Relaxed crystal structures

Cu3AsS4 (P-43m), relaxed in HSE06:
{"group": "P-43m", "cell": {"a": 5.283}, "sites": [["Cu", "3c", 0, 0.5, 0.5], ["As", "1a", 0, 0, 0], ["S", "4e", 0.2432, 0.2432, 0.2432]]}

Cu2HgSiTe3Se (Cm), relaxed in HSE06:
{"group": "Cm", "cell": {"a": 8.549, "b": 8.599, "c": 7.193, "beta": 125.76}, "sites": [["Cu", "4b", 0, 0.2357, 0], ["Hg", "2a", 0.5039, 0, 0.4907], ["Si", "2a", 0.0058, 0, 0.4752], ["Te", "2a", 0.6398, 0, 0.2122], ["Te", "4b", 0.1299, 0.2263, 0.7523], ["Se", "2a", 0.1015, 0, 0.2343]]}

Cu2TiSe3 (C2/m), relaxed in HSE06:
{"group": "C2/m", "cell": {"a": 18.755, "b": 3.751, "c": 6.734, "beta": 93.95}, "sites": [["Cu", "4i", 0.0398, 0, 0.1646], ["Cu", "4i", 0.2919, 0, 0.5539], ["Ti", "4i", 0.3526, 0, 0.9362], ["Se", "4i", 0.0935, 0, 0.8492], ["Se", "4i", 0.2434, 0, 0.2072], ["Se", "4i", 0.418, 0, 0.6416]]}

Cu2TiSe3 (C2/m), relaxed in HSEsol:
{"group": "C2/m", "cell": {"a": 18.478, "b": 3.71, "c": 6.601, "beta": 93.66}, "sites": [["Cu", "4i", 0.0401, 0, 0.1651], ["Cu", "4i", 0.2914, 0, 0.5566], ["Ti", "4i", 0.3531, 0, 0.9386], ["Se", "4i", 0.093, 0, 0.8433], ["Se", "4i", 0.2436, 0, 0.207], ["Se", "4i", 0.4187, 0, 0.6373]]}

Cu2SnSe2S (Cmc21), relaxed in HSE06:
{"group": "Cmc2_1", "cell": {"a": 11.968, "b": 6.882, "c": 6.557}, "sites": [["Cu", "8b", 0.1585, 0.1735, 0], ["Sn", "4a", 0, 0.3229, 0.508], ["Se", "8b", 0.1743, 0.1592, 0.6305], ["S", "4a", 0, 0.3305, 0.123]]}

Cu2SnSe2S (Cc), relaxed in HSE06:
{"group": "Cc", "cell": {"a": 6.907, "b": 11.988, "c": 6.907, "beta": 109.55}, "sites": [["Cu", "4a", 0.371, 0.2394, 0.616], ["Cu", "4a", 0.3573, 0.4163, 0.1173], ["Sn", "4a", 0.3547, 0.0886, 0.1081], ["S", "4a", -0.0038, 0.417, -0.0046], ["Se", "4a", 0.9686, 0.086, 0.9918], ["Se", "4a", 0.4964, 0.2574, 0.9872]]}

Ba2CuO2Cl (R-3m), relaxed in HSE06:
{"group": "R-3m", "cell": {"a": 4.258, "c": 28.764}, "sites": [["Ba", "6c", 0, 0, 0.2454], ["Cu", "3a", 0, 0, 0], ["O", "6c", 0, 0, 0.0626], ["Cl", "3b", 0, 0, 0.5]]}

CuBS2 (I-42d), relaxed in HSE06:
{"group": "I-42d", "cell": {"a": 5.03, "c": 8.951}, "sites": [["Cu", "4a", 0, 0, 0], ["B", "4b", 0, 0, 0.5], ["S", "8d", 0.3082, 0.25, 0.125]]}

CuAlS2 (I-42d), relaxed in HSE06:
{"group": "I-42d", "cell": {"a": 5.342, "c": 10.473}, "sites": [["Cu", "4a", 0, 0, 0], ["Al", "4b", 0, 0, 0.5], ["S", "8d", 0.2617, 0.25, 0.125]]}
